Relaxed point defects in Tl2TeO3 (P21/c)

Each is one defect in a periodic cell, named by the atoms that it adds and removes. Nearby atoms may have rearranged, and its site needn't be the most stable one. Unless it was free, the lattice is the bulk crystal's, which may come from another functional.

One interstitial H atom (HO24Te8Tl16, charge +1), loosely relaxed in r2SCAN+rVV10:
49
Lattice="0 -9.6473 0 8.8756 -4.8237 0.1479 -4.0824 0 10.9576" pbc="T T T"
Te 5.615 -8.428 0.847
Te 5.592 -3.632 0.834
O 5.573 -11.4 0.928
O 5.63 -6.551 0.855
Tl 8.319 -10.941 1.327
Tl 8.361 -6.111 1.338
O 7.207 -13.492 1.796
O 7.197 -8.65 1.86
Tl 1.938 -3.77 2.066
Tl 1.916 -8.497 2.17
O 4.409 -8.672 2.268
O 4.422 -3.939 2.272
O 2.412 -11.164 3.263
Tl 4.876 -10.916 3.435
O 2.398 -6.259 3.434
Tl 4.858 -6.124 3.468
O -0.306 -6.393 3.794
O -0.359 -1.399 3.769
H -1.079 -5.999 4.224
Tl 7.286 -13.535 4.311
Tl 7.285 -8.301 4.357
Te 1.272 -10.884 4.727
O 1.345 -9.017 4.723
O 1.071 -4.122 4.714
Te 1.399 -5.937 4.975
O 3.225 -5.37 6.083
Te 3.495 -3.474 6.283
Te 3.643 -8.502 6.36
O 3.733 -10.368 6.519
Tl -2.469 -1.125 6.798
Tl 6.352 -10.843 6.895
O 5.137 -13.191 7.186
O 5.221 -8.138 7.328
Tl -0.042 -8.388 7.548
Tl -0.118 -3.518 7.647
O 2.434 -8.201 7.763
O 2.392 -3.31 7.783
O 0.343 -10.583 8.834
O 0.351 -5.767 8.791
Tl 2.802 -5.909 8.971
Tl 2.81 -10.726 9.059
O -2.442 -5.832 9.212
O -2.438 -1.009 9.273
Tl -3.565 -8.371 9.659
Tl -3.569 -3.536 9.686
O -0.842 -7.945 10.124
Te -0.848 -6.074 10.204
O -0.831 -3.083 10.225
Te -0.838 -10.85 10.269

One interstitial H atom (HO24Te8Tl16, charge -1), loosely relaxed in r2SCAN+rVV10:
49
Lattice="0 -9.6473 0 8.8756 -4.8237 0.1479 -4.0824 0 10.9576" pbc="T T T"
H 1.958 -6.312 0.692
Te 5.647 -8.376 0.844
Te 5.539 -3.638 0.806
O 5.427 -11.409 0.88
O 5.655 -6.509 0.984
Tl 8.31 -10.938 1.414
Tl 8.385 -6.062 1.385
O 7.142 -13.448 1.796
O 7.226 -8.605 1.856
Tl 1.968 -8.402 2.012
Tl 1.909 -3.853 2.115
O 4.432 -8.684 2.244
O 4.375 -3.972 2.243
O 2.379 -11.129 3.286
Tl 4.835 -10.923 3.435
O 2.425 -6.259 3.425
Tl 4.892 -6.091 3.534
O -0.355 -6.306 3.817
O -0.396 -1.456 3.78
Tl -1.55 -8.504 4.19
Tl -1.549 -3.676 4.215
Te 1.219 -10.839 4.732
O 1.186 -8.97 4.694
Te 1.213 -6.072 4.846
O 1.156 -4.198 4.87
Te 3.594 -8.428 6.342
Te 3.561 -3.592 6.349
O 3.613 -10.3 6.374
O 3.575 -5.465 6.449
Tl -2.5 -5.943 6.728
Tl -2.513 -1.096 6.778
O 5.164 -12.963 7.309
O 5.196 -8.168 7.304
Tl -0.085 -8.292 7.617
Tl -0.1 -3.57 7.561
O 2.417 -8.197 7.786
O 2.382 -3.295 7.778
O 0.33 -5.834 8.531
O 0.346 -10.589 8.859
Tl 2.806 -10.716 9.006
Tl 2.729 -5.878 8.976
O -2.37 -5.736 9.181
O -2.444 -0.905 9.262
Tl -3.507 -8.244 9.696
Tl -3.559 -3.523 9.692
O -0.711 -7.854 10.143
Te -0.778 -5.955 10.216
O -0.96 -3.03 10.247
Te -0.86 -10.801 10.28

One interstitial H atom (HO24Te8Tl16, atomic moments summing to 0.7 μB), loosely relaxed in r2SCAN+rVV10:
49
Lattice="0 -9.6473 0 8.8756 -4.8237 0.1479 -4.0824 0 10.9576" pbc="T T T"
H 1.459 -6.215 0.745
Te 5.642 -8.401 0.838
Te 5.619 -3.603 0.821
O 5.574 -11.371 0.875
O 5.636 -6.53 0.958
Tl 8.3 -10.934 1.418
Tl 8.394 -6.081 1.397
O 7.24 -13.405 1.793
O 7.258 -8.648 1.803
Tl 1.99 -8.508 2.097
Tl 1.962 -3.727 2.124
O 4.472 -8.703 2.275
O 4.454 -3.896 2.264
O 2.403 -11.103 3.325
O 2.448 -6.297 3.369
Tl 4.866 -10.926 3.494
Tl 4.907 -6.081 3.528
O -0.344 -6.296 3.716
O -0.377 -1.455 3.776
Tl -1.534 -8.497 4.193
Tl -1.531 -3.674 4.2
O 1.189 -8.966 4.699
O 1.193 -4.163 4.705
Te 1.218 -10.838 4.759
Te 1.22 -6.035 4.76
Te 3.579 -8.409 6.347
Te 3.556 -3.592 6.344
O 3.603 -10.283 6.395
O 3.55 -5.465 6.411
Tl 6.34 -10.781 6.84
Tl 6.35 -5.928 6.899
O 5.165 -12.991 7.301
O 5.182 -8.146 7.307
Tl -0.083 -8.321 7.611
Tl -0.1 -3.548 7.607
O 2.402 -8.165 7.793
O 2.385 -3.32 7.789
O 0.348 -10.551 8.833
O 0.343 -5.759 8.802
Tl 2.828 -10.717 8.99
Tl 2.809 -5.887 9.005
O -2.428 -5.776 9.159
O -2.436 -0.994 9.267
Tl -3.566 -8.335 9.681
Tl -3.583 -3.513 9.676
O -0.856 -7.889 10.179
Te -0.891 -6.011 10.231
O -0.819 -3.075 10.195
Te -0.836 -10.843 10.259

One interstitial F atom (FO24Te8Tl16, charge -1), loosely relaxed in r2SCAN+rVV10:
49
Lattice="0 -9.6473 0 8.8756 -4.8237 0.1479 -4.0824 0 10.9576" pbc="T T T"
F 1.927 -6.221 0.754
Te 5.482 -3.698 0.812
O 5.376 -11.464 0.874
Te 5.627 -8.381 0.857
O 5.667 -6.518 0.983
Tl 8.199 -11.011 1.429
Tl 8.389 -6.079 1.391
O 7.079 -13.525 1.813
O 7.21 -8.623 1.849
Tl 1.922 -8.437 2.129
Tl 1.85 -3.897 2.149
O 4.413 -8.679 2.261
O 4.321 -4.007 2.254
O 2.418 -11.163 3.358
Tl 4.838 -10.95 3.422
O 2.413 -6.271 3.535
Tl 4.868 -6.108 3.552
O -0.364 -6.336 3.848
O -0.369 -1.442 3.796
Tl -1.549 -3.672 4.205
Tl 7.301 -13.365 4.333
Te 1.238 -10.871 4.774
O 1.257 -9 4.77
Te 1.171 -6.105 4.924
O 1.103 -4.231 4.987
Te 3.602 -8.482 6.34
O 3.634 -10.356 6.386
Te 3.567 -3.639 6.354
O 3.572 -5.511 6.478
Tl 6.362 -10.822 6.764
Tl 6.352 -5.981 6.915
O 5.186 -13.008 7.285
O 5.196 -8.21 7.314
Tl -0.071 -8.428 7.536
Tl -0.074 -3.529 7.493
O 2.421 -8.254 7.781
O 2.409 -3.319 7.795
O 0.397 -5.851 8.406
O 0.358 -10.638 8.87
Tl 2.823 -10.755 9.023
Tl 2.798 -5.943 8.955
O -2.332 -5.76 9.041
O -2.435 -0.978 9.246
Tl -3.464 -8.282 9.694
Tl -3.529 -3.595 9.702
O -0.747 -7.871 9.982
Te -0.714 -5.985 10.001
Te -0.859 -10.851 10.285
O -0.943 -3.08 10.268

One interstitial F atom (FO24Te8Tl16, charge +1), loosely relaxed in r2SCAN+rVV10:
49
Lattice="0 -9.6473 0 8.8756 -4.8237 0.1479 -4.0824 0 10.9576" pbc="T T T"
O 5.845 -11.382 0.712
F 0.802 -6.237 0.676
Te 5.667 -3.637 0.738
Te 5.67 -8.401 0.843
O 5.886 -6.563 1.075
Tl -0.371 -1.244 1.256
O 7.347 -13.294 1.75
O 7.3 -8.883 1.8
Tl 7.788 -11.044 1.87
Tl 1.972 -3.786 2.038
Tl 1.971 -8.442 2.075
O 4.549 -3.819 2.218
O 4.508 -8.668 2.277
O 2.381 -11.127 3.331
O 2.39 -6.218 3.362
Tl 4.748 -10.932 3.564
Tl 4.873 -6.051 3.561
O -0.406 -6.37 3.779
O -0.389 -1.467 3.785
Tl -1.526 -8.659 4.284
Tl -1.555 -3.608 4.291
O 1.03 -4.155 4.729
Te 1.214 -10.877 4.777
O 1.169 -9.006 4.779
Te 1.232 -6.008 4.813
O 3.199 -5.482 6.214
O 3.634 -10.334 6.259
Te 3.588 -8.456 6.281
Te 3.454 -3.611 6.275
Tl 6.341 -10.898 6.753
Tl -2.457 -1.193 6.855
O 5.118 -13.2 7.152
O 5.162 -8.193 7.289
Tl -0.049 -8.337 7.575
O 2.405 -8.246 7.726
Tl -0.079 -3.6 7.659
O 2.382 -3.325 7.789
O 0.379 -10.536 8.812
Tl 2.886 -5.961 8.921
O 0.437 -5.793 8.853
Tl 2.848 -10.732 8.953
O -2.341 -5.857 9.05
O -2.355 -1.22 9.349
Tl -3.556 -8.331 9.627
Tl 5.265 -8.492 9.812
O -0.78 -7.908 10.241
Te -0.862 -6.033 10.201
Te -0.729 -10.85 10.294
O -0.442 -3.071 10.358

One interstitial F atom (FO24Te8Tl16, atomic moments summing to 0.9 μB), loosely relaxed in r2SCAN+rVV10:
49
Lattice="0 -9.6473 0 8.8756 -4.8237 0.1479 -4.0824 0 10.9576" pbc="T T T"
F 1.393 -6.237 0.71
O 5.534 -11.422 0.803
Te 5.634 -8.393 0.83
Te 5.569 -3.662 0.782
O 5.73 -6.536 1.01
Tl -0.428 -1.266 1.245
Tl 8.021 -10.994 1.609
O 7.228 -13.388 1.74
O 7.258 -8.716 1.793
Tl 1.953 -8.473 2.11
Tl 1.93 -3.813 2.094
O 4.467 -8.688 2.262
O 4.451 -3.929 2.259
O 2.409 -11.15 3.363
O 2.437 -6.264 3.446
Tl 4.819 -10.949 3.487
Tl 4.884 -6.093 3.564
O -0.352 -6.362 3.749
O -0.375 -1.462 3.787
Tl -1.527 -8.593 4.206
Tl -1.541 -3.652 4.242
Te 1.224 -10.875 4.783
O 1.207 -9.004 4.765
Te 1.205 -6.063 4.834
O 1.079 -4.197 4.823
Te 3.597 -8.471 6.342
Te 3.503 -3.628 6.334
O 3.637 -10.347 6.371
O 3.379 -5.502 6.374
Tl 6.345 -10.872 6.75
Tl -2.497 -1.147 6.791
O 5.153 -13.106 7.234
O 5.201 -8.199 7.298
Tl -0.053 -8.376 7.586
Tl -0.092 -3.573 7.589
O 2.432 -8.257 7.803
O 2.39 -3.32 7.816
O 0.421 -5.817 8.683
O 0.372 -10.592 8.848
Tl 2.838 -10.749 9.026
Tl 2.849 -5.933 8.969
O -2.336 -5.792 9.016
O -2.411 -1.059 9.275
Tl -3.521 -8.323 9.675
Tl -3.541 -3.604 9.676
O -0.803 -7.898 10.113
Te -0.822 -6.016 10.121
Te -0.815 -10.86 10.279
O -0.77 -3.094 10.27

One interstitial Li atom (LiO24Te8Tl16, charge +1), loosely relaxed in r2SCAN+rVV10:
49
Lattice="0 -9.6473 0 8.8756 -4.8237 0.1479 -4.0824 0 10.9576" pbc="T T T"
Te 5.603 -3.614 0.823
Te 5.533 -8.428 0.936
O 5.493 -11.394 0.957
O 5.39 -6.557 1.115
Tl 8.338 -10.936 1.34
Tl 8.261 -6.068 1.413
O 7.178 -8.621 1.833
O 7.164 -13.433 1.873
Li 3.73 -5.815 1.854
Tl 1.93 -8.648 2.125
Tl 1.839 -3.514 2.088
O 4.348 -4.064 2.154
O 4.406 -8.782 2.394
O 2.405 -11.09 3.345
O 2.596 -6.331 3.283
Tl 4.882 -10.972 3.53
O -0.217 -6.316 3.691
O -0.369 -1.481 3.793
Tl 5.181 -6.183 4.006
Tl -1.475 -8.413 4.225
Tl -1.409 -3.8 4.215
O 1.308 -4.164 4.591
O 1.209 -8.972 4.698
Te 1.369 -6.036 4.683
Te 1.214 -10.843 4.784
Te 3.599 -8.444 6.327
O 3.651 -5.463 6.258
Te 3.624 -3.581 6.297
O 3.596 -10.318 6.394
Tl 6.354 -10.789 6.822
Tl -2.43 -1.117 6.864
O 5.211 -13.018 7.294
O 5.203 -8.169 7.282
Tl -0.059 -8.379 7.543
Tl -0.059 -3.51 7.535
O 2.424 -3.397 7.73
O 2.417 -8.166 7.758
O 0.278 -5.761 8.705
O 0.315 -10.599 8.808
Tl 2.784 -5.891 8.923
Tl 2.814 -10.753 8.966
O -2.547 -5.777 9.147
O -2.475 -1.033 9.306
Tl 5.264 -13.206 9.826
Tl 5.211 -8.317 9.808
O -0.958 -7.903 10.06
Te -0.949 -6.03 10.094
O -0.827 -3.122 10.153
Te -0.846 -10.894 10.255

One interstitial Li atom (LiO24Te8Tl16, charge -1), loosely relaxed in r2SCAN+rVV10:
49
Lattice="0 -9.6473 0 8.8756 -4.8237 0.1479 -4.0824 0 10.9576" pbc="T T T"
O 5.577 -11.237 0.64
Te 5.534 -3.467 0.581
Te 5.366 -8.482 0.822
O 5.185 -6.621 1.197
Tl 8.368 -10.844 1.317
O 7.143 -13.378 1.546
Tl 7.965 -6.277 1.463
Tl 1.938 -3.501 1.772
Tl 1.613 -9.385 1.886
O 6.915 -8.74 1.874
Li 3.215 -7.158 1.927
O 4.397 -3.686 2.071
O 4.114 -8.926 2.18
O 2.563 -5.897 3.212
O 2.436 -11.269 3.454
Tl 4.894 -11.002 3.471
Tl 5.044 -5.564 3.57
O -0.249 -6.105 3.705
Tl -1.18 -8.471 3.941
O -0.316 -1.598 3.931
Tl 7.26 -8.582 4.384
Te 1.37 -6.004 4.672
Te 1.277 -11.081 4.932
O 1.285 -9.208 5.056
O 1.194 -4.19 5.057
Te 3.646 -8.486 6.241
O 3.748 -10.354 6.396
Te 3.57 -3.63 6.432
O 3.583 -5.51 6.493
Tl -2.468 -5.999 6.721
Tl -2.477 -1.039 6.665
O 5.237 -8.137 7.206
O 5.22 -13.031 7.308
Tl 0.001 -8.41 7.334
Tl -0.035 -3.476 7.621
O 2.462 -8.182 7.673
O 2.456 -3.383 7.932
O 0.31 -10.613 8.604
O 0.276 -6.193 8.831
Tl 2.774 -10.594 9.016
Tl 2.769 -6.019 8.989
O -2.427 -0.84 9.105
O -2.486 -5.737 9.198
Tl 5.291 -8.209 9.719
Tl 5.184 -13.15 9.859
Te -0.853 -10.637 10.176
Te -0.918 -5.858 10.249
O -0.839 -2.887 10.279
O -1.223 -7.606 10.891

One interstitial Li atom (LiO24Te8Tl16, atomic moments summing to 0.5 μB), loosely relaxed in r2SCAN+rVV10:
49
Lattice="0 -9.6473 0 8.8756 -4.8237 0.1479 -4.0824 0 10.9576" pbc="T T T"
O 5.65 -11.314 0.697
Te 5.594 -3.542 0.726
Te 5.443 -8.48 0.844
O 5.309 -6.617 1.202
Tl 8.366 -10.888 1.316
Tl 8.055 -6.254 1.404
O 7.168 -13.434 1.756
Li 3.336 -7.091 1.834
O 7.005 -8.754 1.865
Tl 1.944 -3.595 1.907
Tl 1.637 -9.195 1.987
O 4.173 -8.87 2.194
O 4.406 -3.726 2.179
O 2.546 -5.996 3.191
O 2.365 -11.219 3.413
Tl 4.828 -10.972 3.514
O -0.258 -6.218 3.688
Tl 5.047 -5.697 3.656
O -0.407 -1.552 3.837
Tl -1.402 -8.392 4.139
Tl 7.278 -8.59 4.364
Te 1.354 -6.029 4.655
O 1.159 -9.108 4.838
Te 1.17 -10.985 4.856
O 1.182 -4.188 4.911
Te 3.626 -8.453 6.237
O 3.644 -10.326 6.324
O 3.569 -5.497 6.442
Te 3.56 -3.619 6.38
Tl -2.476 -1.077 6.741
Tl 6.361 -10.804 6.866
O 5.216 -8.175 7.217
O 5.192 -13.024 7.295
Tl -0.004 -8.345 7.395
Tl -0.043 -3.556 7.533
O 2.435 -8.168 7.665
O 2.418 -3.369 7.855
O 0.307 -10.535 8.678
O 0.288 -5.999 8.773
Tl 2.79 -10.649 8.982
Tl 2.803 -5.969 8.952
O -2.482 -5.763 9.201
O -2.441 -0.897 9.211
Tl 5.272 -8.257 9.742
Tl 5.223 -13.138 9.843
Te -0.826 -10.732 10.2
Te -0.9 -5.831 10.228
O -0.805 -2.969 10.216
O -1.086 -7.621 10.799

One interstitial P atom (O24PTe8Tl16, charge -3), loosely relaxed in r2SCAN+rVV10:
49
Lattice="0 -9.6473 0 8.8756 -4.8237 0.1479 -4.0824 0 10.9576" pbc="T T T"
Te 5.541 -3.865 0.615
Te 6.434 -9.535 1.041
Tl -0.055 -6.46 1.296
Tl 8.315 -6.14 1.39
O 5.292 -6.4 1.635
O 7.067 -13.3 1.723
Tl 2.064 -8.553 1.796
Tl 1.845 -3.747 1.888
P 4.707 -7.795 2.002
O 4.315 -3.561 2.017
O 7.668 -8.355 2.081
O 2.388 -11.06 3.181
O 2.402 -6.08 3.347
O 4.858 -8.018 3.529
Tl 4.885 -11.15 3.568
O -0.335 -6.16 3.799
Tl 4.705 -5.349 3.843
O -0.36 -1.31 3.781
Tl -1.395 -8.471 4.137
Tl -1.51 -3.584 4.259
O 1.274 -8.854 4.544
Te 1.3 -10.728 4.678
Te 1.239 -6.036 4.831
O 1.292 -4.167 5.064
O 3.584 -10.169 5.911
Te 3.531 -8.306 6.163
Te 3.462 -3.68 6.469
O 3.547 -5.541 6.73
Tl 6.27 -10.704 6.839
Tl 6.333 -5.961 6.946
O 5.107 -8.219 7.208
O 5.123 -12.98 7.314
Tl -0.17 -8.36 7.436
Tl -0.134 -3.598 7.488
O 2.316 -8.272 7.615
O 2.318 -3.421 7.932
O 0.19 -10.654 8.574
O 0.176 -5.92 8.565
Tl 2.774 -10.7 8.876
Tl 2.612 -6.17 9.047
O -2.531 -5.758 9.175
O -2.483 -1.005 9.264
Tl 5.208 -13.291 9.801
Tl 5.227 -8.337 9.789
O -1.061 -8.015 9.91
Te -0.949 -6.142 10.143
O -1.095 -3.167 10.119
Te -0.8 -10.944 10.164
O 1.397 -11.788 10.828

One interstitial P atom (O24PTe8Tl16, charge -1), loosely relaxed in r2SCAN+rVV10:
49
Lattice="0 -9.6473 0 8.8756 -4.8237 0.1479 -4.0824 0 10.9576" pbc="T T T"
Te 6.649 -8.915 0.416
O 5.132 -11.61 0.792
Te 5.486 -3.794 1.013
Tl -0.291 -6.349 1.168
Tl -0.356 -1.173 1.242
P 4.959 -7.223 1.274
O 7.186 -13.199 1.806
O 7.976 -8.384 1.771
O 6.01 -6.22 1.863
Tl 1.962 -3.749 2.131
Tl 1.919 -8.472 2.226
O 4.313 -7.961 2.49
O 4.496 -3.899 2.614
Tl 4.897 -10.762 3.249
O 2.376 -11.082 3.29
O 2.249 -6.21 3.497
O -0.525 -6.281 3.61
O -0.367 -1.276 3.772
Tl 7.275 -8.343 4.101
Tl 4.694 -5.91 4.114
Tl 7.25 -13.337 4.319
O 1.318 -8.921 4.726
O 0.907 -4.089 4.661
Te 1.244 -10.799 4.759
Te 0.924 -5.967 4.797
O 3.611 -10.291 6.116
Te 3.54 -8.409 6.214
Te 3.318 -3.71 6.299
O 2.954 -5.544 6.45
Tl 6.193 -10.919 6.714
Tl -2.302 -1.264 6.721
O 5.001 -13.293 7.153
O 5.165 -8.176 7.161
Tl -0.116 -8.496 7.665
O 2.409 -8.315 7.713
Tl -0.198 -3.794 7.668
O 2.213 -3.243 7.735
Tl 3.035 -10.826 8.819
O 0.254 -5.956 8.939
Tl 2.719 -6.145 9.02
O -2.549 -5.873 8.984
O 0.546 -10.389 9.142
O -2.25 -1.055 9.139
Tl -3.44 -3.485 9.539
Tl 5.211 -13.475 9.722
O -1.258 -8.069 10.033
O -0.756 -3.155 10.03
Te -1.122 -6.211 10.212
Te -0.764 -10.94 10.36

One interstitial P atom (O24PTe8Tl16, charge +1), loosely relaxed in r2SCAN+rVV10:
49
Lattice="0 -9.6473 0 8.8756 -4.8237 0.1479 -4.0824 0 10.9576" pbc="T T T"
Te 6.324 -7.94 0.277
P 3.957 -8.923 0.407
O 5.646 -11.455 1.046
O 5.651 -6.353 1.03
Te 5.688 -3.697 1.025
Tl 8.267 -10.858 1.409
Tl -0.27 -1.209 1.404
O 6.993 -8.722 1.84
O 3.817 -8.785 1.923
O 7.302 -13.504 1.954
Tl 2.017 -3.755 2.184
Tl 1.419 -8.374 2.429
O 4.513 -3.969 2.467
O 2.301 -11.073 3.343
Tl 4.825 -10.736 3.388
O 2.351 -6.338 3.418
Tl 4.839 -6.288 3.509
O -0.395 -6.293 3.878
O -0.443 -1.378 3.906
Tl 7.271 -8.471 4.332
Tl 7.213 -13.316 4.459
O 1.237 -4.083 4.57
Te 1.195 -10.888 4.847
Te 1.191 -5.938 4.842
O 1.193 -9.003 4.963
O 3.62 -5.421 6.249
Te 3.553 -8.479 6.336
Te 3.673 -3.541 6.251
O 3.568 -10.347 6.51
Tl 6.359 -10.771 6.872
Tl -2.538 -1.094 6.862
O 5.206 -8.186 7.222
O 5.203 -13.001 7.335
Tl -0.05 -3.446 7.294
O 2.421 -3.336 7.647
Tl -0.007 -8.408 7.652
O 2.446 -8.126 7.812
O 0.344 -5.976 8.738
Tl 2.864 -5.715 8.804
O 0.353 -10.991 8.916
Tl 2.834 -10.882 9.003
O -2.461 -6.016 9.23
O -2.368 -1.122 9.534
O -1.018 -3.703 9.571
Tl 5.228 -8.395 9.684
Tl -3.523 -8.347 9.773
Te -0.861 -5.604 10.116
Te -0.78 -11.303 10.387
O -0.95 -7.905 10.528

One interstitial P atom (O24PTe8Tl16, charge +3), loosely relaxed in r2SCAN+rVV10:
49
Lattice="0 -9.6473 0 8.8756 -4.8237 0.1479 -4.0824 0 10.9576" pbc="T T T"
Te 5.523 -8.439 0.679
O 5.649 -6.56 0.715
Te 5.597 -3.661 0.852
O 5.55 -11.431 1.01
Tl 8.226 -6.243 1.298
Tl 8.231 -10.926 1.433
Tl 1.883 -8.975 1.367
O 7.196 -13.545 1.821
O 7.039 -8.705 1.803
Tl 1.976 -3.749 1.898
O 4.259 -8.628 2.076
O 4.411 -4.019 2.271
O 2.182 -11.012 3.103
Tl 4.744 -10.762 3.298
Tl 4.829 -6.317 3.379
P 1.013 -7.716 3.784
O -0.574 -1.457 3.776
Tl 6.703 -13.38 4.281
Tl 7.255 -8.596 4.294
O -0.154 -6.817 4.27
O 2.261 -6.763 4.286
O 1.205 -4.012 4.433
Te 1.075 -10.982 4.592
O 1.068 -8.978 4.834
Te 1.537 -5.439 5.577
O 3.368 -4.996 5.906
Te 3.656 -12.623 6.326
Te 3.81 -8.669 6.326
Tl -2.461 -1.025 6.691
Tl -2.171 -5.962 6.799
O 3.86 -10.469 6.969
O 5.274 -12.973 7.161
O 5.355 -8.115 7.214
O 2.541 -7.991 7.509
Tl 0.026 -8.338 7.57
Tl -0.109 -3.383 7.652
O 2.47 -3.168 7.751
O 0.4 -10.631 8.661
O 0.413 -5.659 8.781
Tl 2.897 -5.832 8.964
O -2.393 -0.887 9.149
Tl 2.797 -10.735 9.281
O -2.362 -5.851 9.26
Tl -3.533 -3.544 9.596
Tl 5.268 -13.049 9.695
O -0.888 -3.068 10.049
Te -0.804 -10.832 10.109
O -0.651 -7.871 10.194
Te -0.737 -5.989 10.228

One interstitial P atom (O24PTe8Tl16, charge -2, atomic moments summing to 0.6 μB), loosely relaxed in r2SCAN+rVV10:
49
Lattice="0 -9.6473 0 8.8756 -4.8237 0.1479 -4.0824 0 10.9576" pbc="T T T"
O 5.839 -11.363 0.564
Te 5.691 -3.572 0.738
Te 5.59 -8.427 0.797
O 5.537 -6.545 0.919
Tl 8.315 -10.889 1.448
Tl 8.383 -6.124 1.452
O 7.184 -13.513 1.847
O 7.178 -8.564 1.819
Tl 1.978 -8.611 1.901
O 4.424 -3.586 2.122
O 4.427 -8.845 2.197
Tl 1.875 -3.673 2.212
O 2.551 -6.188 2.583
Tl 4.778 -5.823 3.283
O 2.19 -10.97 3.413
O 7.441 -11.106 3.698
Tl 4.679 -10.956 3.698
O -0.534 -1.512 3.815
Tl 6.679 -8.142 4.271
Tl 7.185 -13.455 4.441
Te 1.693 -6.335 4.421
P -0.551 -5.435 4.606
O 2.301 -4.451 4.697
Te 1.03 -10.959 4.875
O 0.837 -9.122 5.119
Te 3.785 -3.855 6.306
O 3.45 -10.272 6.372
Te 3.656 -8.395 6.364
O 4 -5.697 6.64
Tl -2.381 -1.183 6.861
Tl 6.247 -10.85 7.039
O 5.202 -8.269 7.45
O 5.274 -13.13 7.507
Tl -0.03 -8.218 7.49
Tl 0.008 -3.841 7.452
O 2.475 -3.568 7.634
O 2.432 -8.077 7.759
O 0.4 -10.557 8.685
Tl 2.884 -10.842 8.84
O 0.423 -5.853 8.944
Tl 2.94 -5.965 9.056
O -2.378 -0.955 9.337
O -2.354 -5.867 9.429
Tl -3.571 -8.326 9.758
Tl -3.481 -3.582 9.787
O -0.746 -3.106 10.03
Te -0.702 -10.885 10.167
Te -0.742 -5.982 10.423
O -0.799 -7.861 10.562

One interstitial P atom (O24PTe8Tl16, atomic moments summing to 0.6 μB), loosely relaxed in r2SCAN+rVV10:
49
Lattice="0 -9.6473 0 8.8756 -4.8237 0.1479 -4.0824 0 10.9576" pbc="T T T"
Te 5.454 -8.434 0.811
Te 5.539 -3.747 0.837
O 5.403 -11.518 0.919
Tl 8.051 -10.974 0.943
O 5.54 -6.561 0.887
Tl 8.238 -6.212 1.308
O 7.14 -13.599 1.798
O 7.052 -8.688 1.817
Tl 2.061 -3.275 2.001
Tl 1.787 -8.604 2.209
O 4.287 -8.703 2.254
O 4.374 -4.057 2.275
O 1.144 -5.587 2.518
Tl 4.92 -10.889 3.519
O 2.412 -10.823 3.507
O -0.956 -6.603 3.526
Tl 4.389 -6.171 3.508
P 0.185 -5.614 3.712
O -0.329 -1.586 3.744
Tl 7.114 -13.655 4.307
Tl 7.095 -8.329 4.275
Te 1.145 -10.87 4.882
O 2.311 -4.181 4.946
O 0.855 -9.025 4.981
Te 1.738 -5.936 5.607
Te 3.921 -3.548 6.345
Te 3.777 -8.533 6.353
O 3.61 -10.392 6.496
O 3.986 -5.457 6.55
Tl -2.309 -6.04 6.795
Tl -2.372 -1.195 6.824
O 5.345 -8.307 7.373
O 5.451 -13.007 7.526
Tl 0.087 -3.661 7.526
Tl 0.028 -8.333 7.606
O 2.563 -8.114 7.722
O 2.642 -3.362 7.725
O 0.343 -10.632 8.743
Tl 2.83 -10.797 8.878
O 0.38 -5.803 8.933
Tl 2.909 -5.889 9.044
O -2.398 -5.877 9.286
O -2.449 -1.035 9.27
Tl -3.541 -3.604 9.694
Tl -3.485 -8.391 9.757
O -0.859 -3.17 10.032
Te -0.814 -10.948 10.189
Te -0.835 -6.014 10.344
O -0.823 -7.896 10.429

One interstitial P atom (O24PTe8Tl16, charge +2, atomic moments summing to 0.7 μB), loosely relaxed in r2SCAN+rVV10:
49
Lattice="0 -9.6473 0 8.8756 -4.8237 0.1479 -4.0824 0 10.9576" pbc="T T T"
O 5.641 -6.576 0.649
Te 5.518 -8.452 0.688
Te 5.539 -3.652 0.824
O 5.55 -11.42 1.018
Tl 8.183 -6.226 1.327
Tl 1.841 -9.05 1.405
Tl 8.225 -11.009 1.466
O 7.153 -13.553 1.773
O 7.035 -8.702 1.808
Tl 1.923 -3.831 1.928
O 4.239 -8.618 2.072
O 4.364 -4.002 2.248
O 2.176 -11.075 3.078
Tl 4.733 -10.787 3.317
Tl 4.669 -6.33 3.449
P 1.098 -7.778 3.716
O -0.568 -1.368 3.81
O -0.242 -7.092 4.057
O 2.223 -6.744 4.086
Tl 6.701 -13.469 4.254
Tl 7.238 -8.53 4.277
O 1.089 -4.022 4.353
Te 1.105 -11 4.6
O 1.256 -9.01 4.831
Te 1.383 -5.305 5.72
O 3.298 -5.028 5.989
Te 3.66 -12.655 6.373
Te 3.78 -8.603 6.392
Tl -2.425 -1.056 6.692
Tl -2.175 -5.94 6.762
O 3.923 -10.441 6.87
O 5.313 -12.977 7.154
O 5.339 -8.091 7.283
Tl 0.025 -8.346 7.504
Tl -0.09 -3.303 7.644
O 2.542 -8.129 7.706
O 2.576 -3.088 7.882
O 0.479 -10.58 8.66
O 0.414 -5.618 8.766
Tl 2.871 -5.831 9.019
O -2.321 -0.882 9.142
O -2.358 -5.813 9.224
Tl 2.88 -10.612 9.266
Tl 5.302 -13.056 9.704
Tl -3.464 -3.474 9.653
Te -0.725 -10.77 10.114
O -0.672 -7.873 10.096
O -0.79 -3.011 10.124
Te -0.74 -5.997 10.198
